Relaxed structures from a DFT study of Ge on Nb's site at the top of the slip by 1/2[1-11] on (110) in Nb (Im-3m)

They can include metastable forms and reference structures, such as a clean host or a free molecule. Learned potentials proposed many of the starting structures, and made any amorphous part.

A guest at one site (GeNb107), relaxed in r2SCAN with the slip held:
108
Lattice="7.6295 -5.3949 0 1.9074 10.7897 0 -1.4305 0 21.1812" pbc="T T T"
Nb 5.72 -4.043 1.076
Nb 1.915 -1.353 1.077
Nb 4.77 -1.352 1.084
Nb 7.622 -1.348 1.087
Nb 0.955 1.35 1.072
Nb 3.817 1.343 1.082
Nb 6.676 1.35 1.096
Nb 2.854 4.047 1.091
Nb 8.587 4.046 1.079
Nb 5.717 4.052 1.09
Nb 1.911 6.742 1.096
Nb 4.768 6.744 1.094
Nb 3.819 -2.702 3.432
Nb 6.685 -2.711 3.444
Nb 0.005 0 3.402
Nb 2.867 -0.007 3.435
Nb 5.724 -0.021 3.447
Nb 1.924 2.723 3.396
Nb 4.765 2.7 3.429
Nb 7.607 2.677 3.399
Nb 0.948 5.397 3.441
Nb 3.807 5.416 3.448
Nb 6.675 5.399 3.435
Nb 2.86 8.103 3.444
Nb 3.837 1.344 5.746
Nb 1.005 1.359 5.7
Nb 8.539 4.035 5.693
Nb 5.692 4.054 5.748
Nb 5.755 -4.05 5.761
Nb 4.787 -1.361 5.773
Nb 7.646 -1.355 5.774
Nb 1.884 -1.349 5.762
Nb 6.677 1.354 5.773
Nb 2.851 4.047 5.769
Nb 1.888 6.751 5.774
Nb 4.754 6.754 5.78
Ge -0.001 -0.016 7.902
Nb 6.743 -2.764 8.125
Nb 3.822 -2.699 8.087
Nb 2.861 -0.061 8.057
Nb 5.757 0 8.136
Nb 1.91 2.627 8.109
Nb 4.765 2.706 8.089
Nb 7.629 2.773 8.105
Nb 0.946 5.399 8.146
Nb 3.769 5.408 8.134
Nb 6.68 5.45 8.055
Nb 2.804 8.151 8.118
Nb 1.371 0.034 10.431
Nb 8.155 5.377 10.434
Nb 5.249 -2.687 10.567
Nb 4.241 0.008 10.574
Nb 7.13 0.011 10.634
Nb 3.342 2.71 10.606
Nb 6.207 2.678 10.604
Nb 0.469 2.785 10.632
Nb 2.412 5.372 10.633
Nb 5.299 5.383 10.57
Nb 1.436 8.001 10.623
Nb 4.281 8.09 10.561
Nb 3.319 -1.343 12.902
Nb 6.18 -1.35 12.94
Nb -0.488 1.334 12.879
Nb 2.376 1.342 12.916
Nb 5.234 1.352 12.941
Nb 1.434 4.042 12.949
Nb 4.313 4.043 12.939
Nb 7.161 4.052 12.915
Nb 3.356 6.747 12.94
Nb 6.21 6.744 12.905
Nb 2.388 9.455 12.876
Nb 0.481 6.742 12.951
Nb 5.241 -2.701 15.23
Nb 1.422 0.005 15.224
Nb 4.282 0.004 15.238
Nb 0.478 2.694 15.238
Nb 5.257 5.393 15.239
Nb 8.112 5.393 15.221
Nb 1.431 8.094 15.241
Nb 4.285 8.099 15.23
Nb 7.147 -0.002 15.262
Nb 3.347 2.696 15.261
Nb 6.202 2.699 15.259
Nb 2.389 5.39 15.263
Nb 3.334 -1.344 17.574
Nb 6.192 -1.344 17.59
Nb -0.476 1.351 17.578
Nb 2.382 1.354 17.587
Nb 5.244 1.352 17.604
Nb 1.426 4.046 17.597
Nb 4.295 4.046 17.606
Nb 7.158 4.041 17.59
Nb 0.479 6.74 17.601
Nb 3.339 6.739 17.593
Nb 6.203 6.74 17.579
Nb 2.386 9.439 17.578
Nb 5.243 -2.697 19.911
Nb 1.431 0.001 19.914
Nb 4.285 -0.003 19.93
Nb 7.148 0.002 19.933
Nb 0.472 2.7 19.926
Nb 3.335 2.697 19.937
Nb 6.203 2.698 19.938
Nb 2.386 5.399 19.939
Nb 5.249 5.393 19.927
Nb 8.11 5.393 19.916
Nb 1.436 8.091 19.926
Nb 4.293 8.09 19.922

A guest at one site (GeNb107), relaxed in r2SCAN with the slip held:
108
Lattice="7.6295 -5.3949 0 1.9074 10.7897 0 -1.4305 0 21.1812" pbc="T T T"
Nb 5.734 -4.05 1.107
Nb 4.768 -1.35 1.077
Nb 7.631 -1.355 1.098
Nb 1.908 -1.342 1.105
Nb 0.957 1.349 1.093
Nb 6.67 1.347 1.087
Nb 3.801 1.351 1.102
Nb 5.72 4.048 1.086
Nb 8.576 4.031 1.063
Nb 2.868 4.062 1.059
Nb 1.908 6.743 1.079
Nb 4.773 6.746 1.089
Nb 3.817 -2.697 3.443
Nb 0 -0.007 3.417
Nb 5.719 -0.003 3.44
Nb 1.907 2.704 3.412
Nb 4.769 2.7 3.426
Nb 7.643 2.715 3.432
Nb 0.951 5.393 3.418
Nb 3.801 5.379 3.43
Nb 6.676 5.392 3.428
Nb 2.864 8.095 3.423
Nb 6.696 -2.714 3.451
Nb 2.842 0.018 3.453
Nb 7.617 -1.354 5.739
Nb 1.915 -1.343 5.739
Nb 4.769 -1.348 5.74
Nb 3.826 1.347 5.746
Ge 0.959 1.357 5.726
Nb 6.7 1.368 5.737
Nb 2.83 4 5.748
Nb 5.722 4.047 5.737
Nb 1.909 6.741 5.736
Nb 4.745 6.723 5.739
Nb 5.712 -4.044 5.752
Nb 8.611 4.087 5.752
Nb 3.818 -2.683 8.061
Nb 6.691 -2.707 8.068
Nb 0.009 -0.034 8.079
Nb 2.845 0.007 8.063
Nb 5.722 -0.008 8.058
Nb 1.899 2.725 8.088
Nb 4.774 2.696 8.085
Nb 7.645 2.708 8.069
Nb 0.948 5.394 8.087
Nb 3.8 5.386 8.07
Nb 6.667 5.401 8.088
Nb 2.867 8.09 8.084
Nb 5.246 -2.699 10.573
Nb 1.419 -0.011 10.558
Nb 4.289 0.004 10.567
Nb 7.143 0.006 10.579
Nb 0.48 2.71 10.565
Nb 3.348 2.701 10.599
Nb 6.198 2.699 10.581
Nb 2.387 5.387 10.583
Nb 5.252 5.391 10.581
Nb 8.1 5.395 10.598
Nb 1.429 8.094 10.581
Nb 4.301 8.086 10.577
Nb 3.338 -1.347 12.922
Nb 6.195 -1.344 12.926
Nb 2.376 1.342 12.931
Nb 5.236 1.349 12.927
Nb -0.474 1.354 12.931
Nb 1.43 4.046 12.923
Nb 7.155 4.041 12.932
Nb 4.293 4.052 12.934
Nb 0.477 6.74 12.925
Nb 3.343 6.743 12.925
Nb 6.208 6.746 12.931
Nb 2.386 9.436 12.927
Nb 5.246 -2.695 15.248
Nb 1.431 -0.005 15.247
Nb 4.286 0.001 15.245
Nb 7.147 0.006 15.239
Nb 0.474 2.701 15.246
Nb 3.336 2.7 15.247
Nb 6.198 2.699 15.249
Nb 2.384 5.395 15.244
Nb 8.112 5.392 15.248
Nb 1.433 8.087 15.248
Nb 4.296 8.089 15.244
Nb 5.249 5.395 15.251
Nb 3.339 -1.349 17.597
Nb 6.199 -1.347 17.585
Nb -0.479 1.345 17.597
Nb 5.239 1.345 17.593
Nb 2.379 1.353 17.587
Nb 4.291 4.049 17.593
Nb 7.155 4.042 17.595
Nb 1.428 4.051 17.588
Nb 0.476 6.741 17.586
Nb 3.344 6.749 17.596
Nb 6.203 6.744 17.593
Nb 2.387 9.435 17.594
Nb 5.248 -2.699 19.934
Nb 1.433 0 19.933
Nb 4.289 0.001 19.931
Nb 7.145 -0.002 19.928
Nb 0.479 2.7 19.925
Nb 3.336 2.698 19.93
Nb 6.197 2.698 19.929
Nb 2.383 5.395 19.929
Nb 5.249 5.399 19.933
Nb 8.107 5.39 19.93
Nb 1.431 8.09 19.933
Nb 4.294 8.093 19.936

A guest at one site (GeNb107), relaxed in r2SCAN with the slip held:
108
Lattice="7.6295 -5.3949 0 1.9074 10.7897 0 -1.4305 0 21.1812" pbc="T T T"
Nb 5.745 -4.058 1.107
Nb 4.767 -1.352 1.105
Nb 1.889 -1.341 1.107
Nb 7.629 -1.348 1.083
Nb 0.958 1.348 1.081
Nb 3.814 1.346 1.085
Nb 6.683 1.366 1.089
Nb 2.849 4.033 1.089
Nb 5.721 4.049 1.088
Nb 8.581 4.045 1.081
Nb 1.906 6.744 1.084
Nb 4.771 6.747 1.105
Nb 3.815 -2.698 3.418
Nb 6.683 -2.696 3.418
Ge -0.004 -0.004 3.407
Nb 2.859 0.002 3.418
Nb 5.739 0.02 3.421
Nb 1.894 2.674 3.422
Nb 4.77 2.697 3.426
Nb 7.644 2.724 3.423
Nb 0.954 5.396 3.425
Nb 3.798 5.376 3.42
Nb 6.676 5.393 3.422
Nb 2.856 8.091 3.42
Nb 5.739 -4.057 5.71
Nb 4.778 -1.352 5.71
Nb 7.636 -1.357 5.738
Nb 1.89 -1.337 5.715
Nb 0.956 1.344 5.733
Nb 3.816 1.344 5.736
Nb 6.687 1.363 5.733
Nb 2.85 4.03 5.733
Nb 5.72 4.049 5.737
Nb 8.58 4.053 5.738
Nb 4.761 6.747 5.711
Nb 1.901 6.752 5.74
Nb 3.816 -2.697 8.072
Nb 6.69 -2.706 8.064
Nb 0.001 -0.001 8.072
Nb 2.857 -0.013 8.057
Nb 5.725 -0.011 8.073
Nb 1.926 2.697 8.105
Nb 4.769 2.697 8.083
Nb 7.61 2.701 8.105
Nb 0.952 5.396 8.085
Nb 3.814 5.406 8.072
Nb 6.681 5.408 8.056
Nb 2.844 8.097 8.064
Nb 5.242 -2.696 10.573
Nb 1.427 0.004 10.581
Nb 4.285 0.004 10.573
Nb 7.149 -0.003 10.586
Nb 0.469 2.698 10.586
Nb 3.34 2.702 10.591
Nb 6.201 2.69 10.589
Nb 2.389 5.395 10.583
Nb 5.252 5.392 10.574
Nb 8.105 5.392 10.58
Nb 1.44 8.092 10.589
Nb 4.292 8.093 10.569
Nb 3.335 -1.347 12.928
Nb 6.192 -1.345 12.929
Nb 2.38 1.349 12.929
Nb 5.245 1.35 12.929
Nb -0.482 1.35 12.931
Nb 1.43 4.045 12.933
Nb 4.292 4.048 12.931
Nb 7.158 4.045 12.933
Nb 0.481 6.739 12.934
Nb 3.344 6.742 12.928
Nb 6.198 6.744 12.929
Nb 2.389 9.439 12.929
Nb 5.242 -2.693 15.246
Nb 1.426 0.002 15.244
Nb 4.285 0.001 15.249
Nb 7.152 0.001 15.249
Nb 0.473 2.703 15.247
Nb 3.338 2.698 15.248
Nb 5.25 5.391 15.248
Nb 1.434 8.087 15.248
Nb 6.203 2.695 15.251
Nb 2.39 5.393 15.255
Nb 8.106 5.394 15.251
Nb 4.293 8.09 15.252
Nb 3.337 -1.348 17.598
Nb 6.191 -1.349 17.6
Nb 2.383 1.343 17.597
Nb -0.475 1.352 17.59
Nb 5.245 1.353 17.6
Nb 1.427 4.041 17.601
Nb 7.154 4.045 17.597
Nb 4.293 4.053 17.6
Nb 0.481 6.743 17.601
Nb 3.34 6.742 17.6
Nb 6.2 6.746 17.599
Nb 2.386 9.437 17.599
Nb 5.252 -2.705 19.949
Nb 1.421 -0.002 19.948
Nb 4.286 -0.001 19.942
Nb 7.147 0.002 19.929
Nb 0.485 2.707 19.908
Nb 3.335 2.699 19.927
Nb 6.189 2.691 19.909
Nb 2.386 5.397 19.942
Nb 8.111 5.395 19.937
Nb 4.294 8.089 19.93
Nb 5.258 5.395 19.951
Nb 1.428 8.097 19.95

A guest at one site (GeNb107), relaxed in r2SCAN with the slip held:
108
Lattice="7.6295 -5.3949 0 1.9074 10.7897 0 -1.4305 0 21.1812" pbc="T T T"
Nb 5.717 -4.042 1.08
Nb 1.904 -1.356 1.078
Nb 4.768 -1.348 1.081
Nb 7.632 -1.342 1.075
Nb 3.82 1.347 1.075
Ge 0.954 1.35 1.092
Nb 6.694 1.37 1.082
Nb 2.842 4.017 1.081
Nb 5.723 4.046 1.078
Nb 8.602 4.074 1.081
Nb 1.907 6.741 1.078
Nb 4.75 6.722 1.08
Nb 3.814 -2.693 3.399
Nb 6.689 -2.708 3.394
Nb -0.005 0 3.419
Nb 2.843 0.013 3.392
Nb 5.722 -0.002 3.398
Nb 1.909 2.696 3.422
Nb 4.771 2.697 3.416
Nb 7.643 2.711 3.414
Nb 0.952 5.391 3.419
Nb 3.806 5.38 3.412
Nb 6.677 5.398 3.418
Nb 2.862 8.093 3.419
Nb 5.73 -4.047 5.719
Nb 7.629 -1.357 5.718
Nb 1.906 -1.342 5.719
Nb 4.767 -1.349 5.738
Nb 0.95 1.349 5.726
Nb 6.673 1.346 5.725
Nb 3.808 1.352 5.715
Nb 5.724 4.047 5.738
Nb 1.908 6.742 5.737
Nb 4.772 6.744 5.725
Nb 8.578 4.037 5.756
Nb 2.868 4.056 5.754
Nb 3.816 -2.695 8.081
Nb 6.679 -2.7 8.078
Nb 0.002 -0.007 8.083
Nb 2.861 0.003 8.075
Nb 5.716 -0.004 8.08
Nb 1.908 2.705 8.082
Nb 4.768 2.696 8.079
Nb 7.63 2.702 8.079
Nb 0.943 5.4 8.077
Nb 3.815 5.392 8.079
Nb 6.677 5.394 8.081
Nb 2.87 8.088 8.078
Nb 5.246 -2.694 10.584
Nb 1.431 -0.001 10.585
Nb 4.286 -0.001 10.585
Nb 7.15 0.003 10.582
Nb 0.473 2.701 10.586
Nb 3.338 2.697 10.585
Nb 6.197 2.697 10.585
Nb 2.386 5.394 10.582
Nb 5.25 5.394 10.586
Nb 8.11 5.395 10.589
Nb 1.43 8.09 10.583
Nb 4.293 8.088 10.584
Nb 3.337 -1.349 12.937
Nb 6.198 -1.347 12.931
Nb -0.477 1.349 12.938
Nb 5.239 1.346 12.933
Nb 2.381 1.35 12.93
Nb 1.43 4.049 12.929
Nb 4.292 4.047 12.931
Nb 7.155 4.043 12.934
Nb 0.476 6.741 12.929
Nb 3.343 6.746 12.934
Nb 6.203 6.743 12.932
Nb 2.385 9.439 12.932
Nb 0.479 2.702 15.25
Nb 5.247 -2.698 15.258
Nb 1.431 -0.002 15.255
Nb 4.29 0.002 15.253
Nb 7.146 0 15.253
Nb 3.337 2.698 15.253
Nb 6.198 2.7 15.253
Nb 2.383 5.393 15.252
Nb 5.248 5.399 15.255
Nb 8.107 5.391 15.254
Nb 1.433 8.089 15.255
Nb 4.293 8.09 15.255
Nb 6.203 -1.355 17.616
Nb 3.341 -1.35 17.592
Nb -0.472 1.347 17.606
Nb 2.372 1.348 17.617
Nb 5.237 1.35 17.605
Nb 4.289 4.048 17.593
Nb 7.145 4.034 17.577
Nb 1.436 4.057 17.573
Nb 0.474 6.744 17.591
Nb 3.341 6.746 17.604
Nb 6.213 6.742 17.618
Nb 2.384 9.448 17.615
Nb 7.151 0 19.925
Nb 0.479 2.692 19.933
Nb 3.337 2.696 19.928
Nb 6.206 2.714 19.936
Nb 2.373 5.381 19.934
Nb 5.244 5.397 19.93
Nb 8.107 5.397 19.93
Nb 1.43 8.094 19.926
Nb 5.263 -2.708 19.955
Nb 1.417 0.007 19.957
Nb 4.291 -0.002 19.951
Nb 4.293 8.094 19.952

A guest at one site (GeNb107), relaxed in r2SCAN with the slip held:
108
Lattice="7.6295 -5.3949 0 1.9074 10.7897 0 -1.4305 0 21.1812" pbc="T T T"
Nb 4.751 -1.337 1.048
Nb 0.971 1.339 1.046
Nb 5.724 -4.042 1.057
Nb 7.628 -1.354 1.053
Nb 1.904 -1.347 1.075
Nb 3.819 1.348 1.077
Nb 6.679 1.345 1.076
Nb 2.859 4.047 1.077
Nb 5.71 4.027 1.071
Nb 8.58 4.048 1.078
Nb 4.769 6.745 1.08
Nb 1.919 6.761 1.072
Nb 3.81 -2.69 3.4
Nb 6.676 -2.698 3.42
Nb 0.01 0 3.399
Nb 2.859 -0.001 3.408
Nb 5.711 -0.001 3.397
Nb 1.91 2.692 3.398
Nb 4.775 2.707 3.437
Nb 7.631 2.696 3.424
Nb 0.951 5.393 3.409
Nb 3.815 5.396 3.421
Nb 6.68 5.396 3.411
Nb 2.855 8.084 3.438
Nb 5.723 -4.048 5.736
Nb 4.767 -1.35 5.728
Nb 1.907 -1.349 5.738
Nb 7.627 -1.348 5.732
Nb 6.674 1.344 5.733
Nb 0.951 1.351 5.73
Nb 3.813 1.35 5.735
Nb 2.858 4.047 5.732
Nb 5.723 4.044 5.734
Nb 8.584 4.049 5.737
Nb 1.91 6.746 5.736
Nb 4.776 6.745 5.735
Nb 3.816 -2.698 8.086
Nb 6.674 -2.697 8.079
Nb 0.005 -0.002 8.087
Nb 2.861 0.001 8.082
Nb 5.719 0.004 8.081
Nb 1.903 2.7 8.082
Nb 4.765 2.698 8.081
Nb 7.629 2.697 8.086
Nb 0.95 5.395 8.08
Nb 3.817 5.393 8.086
Nb 6.681 5.395 8.085
Nb 2.863 8.089 8.085
Nb 5.247 -2.698 10.592
Nb 1.43 -0.001 10.589
Nb 4.287 0.002 10.584
Nb 7.147 0 10.586
Nb 0.475 2.698 10.584
Nb 3.336 2.701 10.586
Nb 6.2 2.698 10.585
Nb 2.382 5.397 10.585
Nb 5.248 5.395 10.591
Nb 8.109 5.39 10.589
Nb 1.434 8.092 10.59
Nb 4.296 8.09 10.589
Nb 3.34 -1.351 12.94
Nb 6.198 -1.347 12.935
Nb 2.384 1.349 12.933
Nb 5.244 1.346 12.934
Nb -0.476 1.35 12.942
Nb 1.423 4.045 12.936
Nb 4.289 4.044 12.935
Nb 7.154 4.051 12.938
Nb 0.476 6.746 12.937
Nb 3.341 6.743 12.939
Nb 6.201 6.743 12.939
Nb 2.386 9.44 12.936
Nb 3.344 2.706 15.233
Nb 6.198 2.699 15.247
Nb 1.424 8.083 15.234
Nb 5.245 -2.697 15.25
Nb 1.433 0.001 15.263
Nb 4.281 0 15.272
Nb 7.148 -0.001 15.259
Nb 0.481 2.69 15.271
Nb 2.383 5.394 15.25
Nb 5.248 5.397 15.262
Nb 8.117 5.396 15.274
Nb 4.289 8.098 15.273
Nb 6.197 -1.353 17.614
Nb 3.32 -1.339 17.625
Nb -0.46 1.337 17.623
Nb 2.387 1.347 17.596
Nb 5.248 1.347 17.593
Nb 1.43 4.045 17.591
Nb 4.28 4.029 17.599
Nb 7.15 4.05 17.594
Nb 3.34 6.743 17.594
Nb 6.2 6.749 17.618
Nb 0.489 6.762 17.6
Nb 2.38 9.442 17.594
Nb 5.245 -2.697 19.926
Ge 1.431 0 19.926
Nb 4.3 0 19.923
Nb 7.171 0.02 19.924
Nb 0.481 2.706 19.925
Nb 3.32 2.667 19.925
Nb 6.199 2.697 19.926
Nb 2.384 5.395 19.926
Nb 5.227 5.375 19.928
Nb 8.098 5.395 19.929
Nb 1.449 8.122 19.927
Nb 4.287 8.083 19.927
